Relaxed surfaces of Pd5B (P21/c)

Miller indices refer to the conventional cell with roughly a = 6.4 Å, b = 8.2 Å, c = 9.0 Å, beta = 134.5°. A slab's termination, or an adsorbate's site, needn't be the most stable one. Unless it was free, the lattice is the bulk crystal's, which may come from another functional.

A (110) slab with H added as an adsorbate (8 B, 1 H and 40 Pd atoms), relaxed in RPBE with the first 27 atoms held:
49
Lattice="9.1496 0 0 4.5228 9.4856 0 0 0 22.2163" pbc="T T F"
Pd 7.705 4.621 6.001
Pd 9.571 6.725 6.246
Pd 11.385 8.951 6.433
Pd 8.621 1.747 6.574
Pd 10.486 4.024 6.768
Pd 3.125 6.294 6.882
Pd 4.962 8.501 7.146
B 9.539 8.528 7.212
Pd 2.26 1.311 7.335
Pd 4.072 3.543 7.463
B 8.598 3.652 7.529
Pd 5.901 5.872 7.711
Pd 7.66 8.131 7.922
Pd 4.985 0.906 8.085
B 0.442 0.789 8.185
Pd 6.735 3.129 8.318
B 4.029 5.348 8.45
Pd 8.615 5.464 8.591
Pd 10.49 7.633 8.829
Pd 7.703 0.413 9.007
Pd 9.545 2.69 9.2
Pd 11.355 4.922 9.363
Pd 4.061 7.208 9.558
Pd 5.883 9.46 9.837
Pd 3.162 2.26 9.879
Pd 4.985 4.512 10.159
Pd 6.84 6.798 10.353
Pd 8.65 9.028 10.524
Pd 5.975 1.826 10.704
Pd 7.705 4.095 10.894
Pd 9.58 6.259 11.136
B 5.026 6.36 11.265
Pd 11.466 8.606 11.391
B 4.1 1.447 11.522
Pd 8.675 1.339 11.621
Pd 10.525 3.608 11.79
Pd 3.144 5.864 11.995
B 9.625 8.073 12.184
Pd 4.942 8.182 12.275
Pd 2.238 0.959 12.375
B 8.651 3.189 12.507
Pd 4.074 3.219 12.559
Pd 5.908 5.405 12.835
Pd 7.721 7.636 12.962
Pd 5.044 0.478 13.135
H 6.41 8.856 13.166
Pd 6.801 2.76 13.28
Pd 8.619 4.974 13.5
Pd 10.487 7.082 13.719

A (110) slab with H added as an adsorbate (8 B, 1 H and 40 Pd atoms), relaxed in RPBE with the first 27 atoms held:
49
Lattice="9.1496 0 0 4.5228 9.4856 0 0 0 22.2163" pbc="T T F"
Pd 7.705 4.621 6.001
Pd 9.571 6.725 6.246
Pd 11.385 8.951 6.433
Pd 8.621 1.747 6.574
Pd 10.486 4.024 6.768
Pd 3.125 6.294 6.882
Pd 4.962 8.501 7.146
B 9.539 8.528 7.212
Pd 2.26 1.311 7.335
Pd 4.072 3.543 7.463
B 8.598 3.652 7.529
Pd 5.901 5.872 7.711
Pd 7.66 8.131 7.922
Pd 4.985 0.906 8.085
B 0.442 0.789 8.185
Pd 6.735 3.129 8.318
B 4.029 5.348 8.45
Pd 8.615 5.464 8.591
Pd 10.49 7.633 8.829
Pd 7.703 0.413 9.007
Pd 9.545 2.69 9.2
Pd 11.355 4.922 9.363
Pd 4.061 7.208 9.558
Pd 5.883 9.46 9.837
Pd 3.162 2.26 9.879
Pd 4.985 4.512 10.159
Pd 6.84 6.798 10.353
Pd 8.643 9.026 10.524
Pd 5.963 1.828 10.706
Pd 7.708 4.087 10.892
Pd 9.574 6.258 11.127
B 5.008 6.351 11.255
Pd 11.445 8.588 11.413
B 4.084 1.452 11.53
Pd 8.7 1.35 11.65
Pd 10.526 3.601 11.795
Pd 3.143 5.849 12.003
B 9.565 8.057 12.2
Pd 5.028 8.177 12.262
Pd 2.273 0.945 12.387
B 8.654 3.232 12.53
H 12.735 9.291 12.471
Pd 4.08 3.225 12.575
Pd 5.918 5.427 12.829
Pd 7.7 7.695 12.977
Pd 5.035 0.484 13.147
Pd 6.801 2.782 13.276
Pd 8.614 5.016 13.495
Pd 10.479 7.091 13.722

A (110) slab with H added as an adsorbate (8 B, 1 H and 40 Pd atoms), relaxed in RPBE with the first 27 atoms held:
49
Lattice="9.1496 0 0 4.5228 9.4856 0 0 0 22.2163" pbc="T T F"
Pd 7.705 4.621 6.001
Pd 9.571 6.725 6.246
Pd 11.385 8.951 6.433
Pd 8.621 1.747 6.574
Pd 10.486 4.024 6.768
Pd 3.125 6.294 6.882
Pd 4.962 8.501 7.146
B 9.539 8.528 7.212
Pd 2.26 1.311 7.335
Pd 4.072 3.543 7.463
B 8.598 3.652 7.529
Pd 5.901 5.872 7.711
Pd 7.66 8.131 7.922
Pd 4.985 0.906 8.085
B 0.442 0.789 8.185
Pd 6.735 3.129 8.318
B 4.029 5.348 8.45
Pd 8.615 5.464 8.591
Pd 10.49 7.633 8.829
Pd 7.703 0.413 9.007
Pd 9.545 2.69 9.2
Pd 11.355 4.922 9.363
Pd 4.061 7.208 9.558
Pd 5.883 9.46 9.837
Pd 3.162 2.26 9.879
Pd 4.985 4.512 10.159
Pd 6.84 6.798 10.353
Pd 8.636 9.034 10.509
Pd 5.958 1.82 10.712
Pd 7.705 4.079 10.892
Pd 9.565 6.253 11.13
B 5.042 6.359 11.256
Pd 11.432 8.607 11.416
B 4.061 1.448 11.534
Pd 8.692 1.337 11.627
Pd 10.538 3.591 11.79
Pd 3.157 5.856 12.015
B 9.533 8.07 12.176
Pd 4.92 8.152 12.299
Pd 2.242 0.91 12.381
B 8.662 3.197 12.513
Pd 4.083 3.217 12.573
Pd 5.938 5.407 12.828
H 12.322 7.607 12.807
Pd 7.677 7.689 12.963
Pd 5.007 0.488 13.153
Pd 6.814 2.755 13.283
Pd 8.635 4.996 13.486
Pd 10.504 7.151 13.702

A (110) slab with OH added as an adsorbate (8 B, 1 H, 1 O and 40 Pd atoms), relaxed in RPBE with the first 27 atoms held:
50
Lattice="9.1496 0 0 4.5228 9.4856 0 0 0 22.2163" pbc="T T F"
Pd 7.705 4.621 6.001
Pd 9.571 6.725 6.246
Pd 11.385 8.951 6.433
Pd 8.621 1.747 6.574
Pd 10.486 4.024 6.768
Pd 3.125 6.294 6.882
Pd 4.962 8.501 7.146
B 9.539 8.528 7.212
Pd 2.26 1.311 7.335
Pd 4.072 3.543 7.463
B 8.598 3.652 7.529
Pd 5.901 5.872 7.711
Pd 7.66 8.131 7.922
Pd 4.985 0.906 8.085
B 0.442 0.789 8.185
Pd 6.735 3.129 8.318
B 4.029 5.348 8.45
Pd 8.615 5.464 8.591
Pd 10.49 7.633 8.829
Pd 7.703 0.413 9.007
Pd 9.545 2.69 9.2
Pd 11.355 4.922 9.363
Pd 4.061 7.208 9.558
Pd 5.883 9.46 9.837
Pd 3.162 2.26 9.879
Pd 4.985 4.512 10.159
Pd 6.84 6.798 10.353
Pd 8.649 9.033 10.512
Pd 5.978 1.828 10.69
Pd 7.728 4.072 10.87
Pd 9.576 6.248 11.103
B 5.006 6.383 11.266
Pd 11.461 8.611 11.404
B 4.093 1.451 11.526
Pd 8.689 1.4 11.658
Pd 10.44 3.568 11.839
Pd 3.125 5.845 11.99
B 9.597 8.07 12.176
Pd 4.964 8.195 12.238
Pd 2.265 0.929 12.363
Pd 4.044 3.226 12.56
Pd 5.91 5.419 12.813
Pd 7.707 7.7 12.938
Pd 5.068 0.5 13.129
Pd 6.857 2.798 13.156
B 9.031 2.793 13.344
Pd 8.589 4.943 13.36
Pd 10.442 7.049 13.698
O 9.493 2.313 14.562
H 1.263 2.569 14.754

A (110) slab with OH added as an adsorbate (8 B, 1 H, 1 O and 40 Pd atoms), relaxed in RPBE with the first 27 atoms held:
50
Lattice="9.1496 0 0 4.5228 9.4856 0 0 0 22.2163" pbc="T T F"
Pd 7.705 4.621 6.001
Pd 9.571 6.725 6.246
Pd 11.385 8.951 6.433
Pd 8.621 1.747 6.574
Pd 10.486 4.024 6.768
Pd 3.125 6.294 6.882
Pd 4.962 8.501 7.146
B 9.539 8.528 7.212
Pd 2.26 1.311 7.335
Pd 4.072 3.543 7.463
B 8.598 3.652 7.529
Pd 5.901 5.872 7.711
Pd 7.66 8.131 7.922
Pd 4.985 0.906 8.085
B 0.442 0.789 8.185
Pd 6.735 3.129 8.318
B 4.029 5.348 8.45
Pd 8.615 5.464 8.591
Pd 10.49 7.633 8.829
Pd 7.703 0.413 9.007
Pd 9.545 2.69 9.2
Pd 11.355 4.922 9.363
Pd 4.061 7.208 9.558
Pd 5.883 9.46 9.837
Pd 3.162 2.26 9.879
Pd 4.985 4.512 10.159
Pd 6.84 6.798 10.353
Pd 8.646 9.044 10.502
Pd 5.977 1.832 10.716
Pd 7.721 4.111 10.924
Pd 9.585 6.263 11.124
B 5.018 6.372 11.269
Pd 11.456 8.587 11.417
B 4.08 1.457 11.528
Pd 8.686 1.314 11.623
Pd 10.528 3.572 11.768
Pd 3.147 5.851 11.997
B 9.569 8.09 12.168
Pd 4.962 8.175 12.258
Pd 2.263 0.916 12.376
B 8.659 3.155 12.52
Pd 4.074 3.221 12.577
Pd 5.921 5.41 12.821
Pd 7.696 7.696 12.92
Pd 5.047 0.505 13.137
Pd 6.809 2.749 13.293
Pd 8.645 4.948 13.509
Pd 10.509 7.158 13.7
O 9.724 5.82 15.187
H 9.089 6.294 15.751

A (110) slab (8 B and 40 Pd atoms), relaxed in RPBE with the first 27 atoms held:
48
Lattice="9.1496 0 0 4.5228 9.4856 0 0 0 22.2163" pbc="T T F"
Pd 7.705 4.621 6.001
Pd 9.571 6.725 6.246
Pd 11.385 8.951 6.433
Pd 8.621 1.747 6.574
Pd 10.486 4.024 6.768
Pd 3.125 6.294 6.882
Pd 4.962 8.501 7.146
B 9.539 8.528 7.212
Pd 2.26 1.311 7.335
Pd 4.072 3.543 7.463
B 8.598 3.652 7.529
Pd 5.901 5.872 7.711
Pd 7.66 8.131 7.922
Pd 4.985 0.906 8.085
B 0.442 0.789 8.185
Pd 6.735 3.129 8.318
B 4.029 5.348 8.45
Pd 8.615 5.464 8.591
Pd 10.49 7.633 8.829
Pd 7.703 0.413 9.007
Pd 9.545 2.69 9.2
Pd 11.355 4.922 9.363
Pd 4.061 7.208 9.558
Pd 5.883 9.46 9.837
Pd 3.162 2.26 9.879
Pd 4.985 4.512 10.159
Pd 6.84 6.798 10.353
Pd 8.647 9.028 10.514
Pd 5.967 1.822 10.709
Pd 7.702 4.087 10.886
Pd 9.58 6.249 11.123
B 5.017 6.374 11.267
Pd 11.458 8.591 11.397
B 4.078 1.441 11.529
Pd 8.684 1.326 11.628
Pd 10.536 3.589 11.792
Pd 3.146 5.847 12.003
B 9.595 8.061 12.181
Pd 4.975 8.177 12.256
Pd 2.262 0.924 12.382
B 8.656 3.19 12.498
Pd 4.087 3.212 12.573
Pd 5.924 5.417 12.826
Pd 7.71 7.689 12.945
Pd 5.05 0.479 13.14
Pd 6.813 2.762 13.283
Pd 8.623 4.986 13.474
Pd 10.489 7.093 13.711
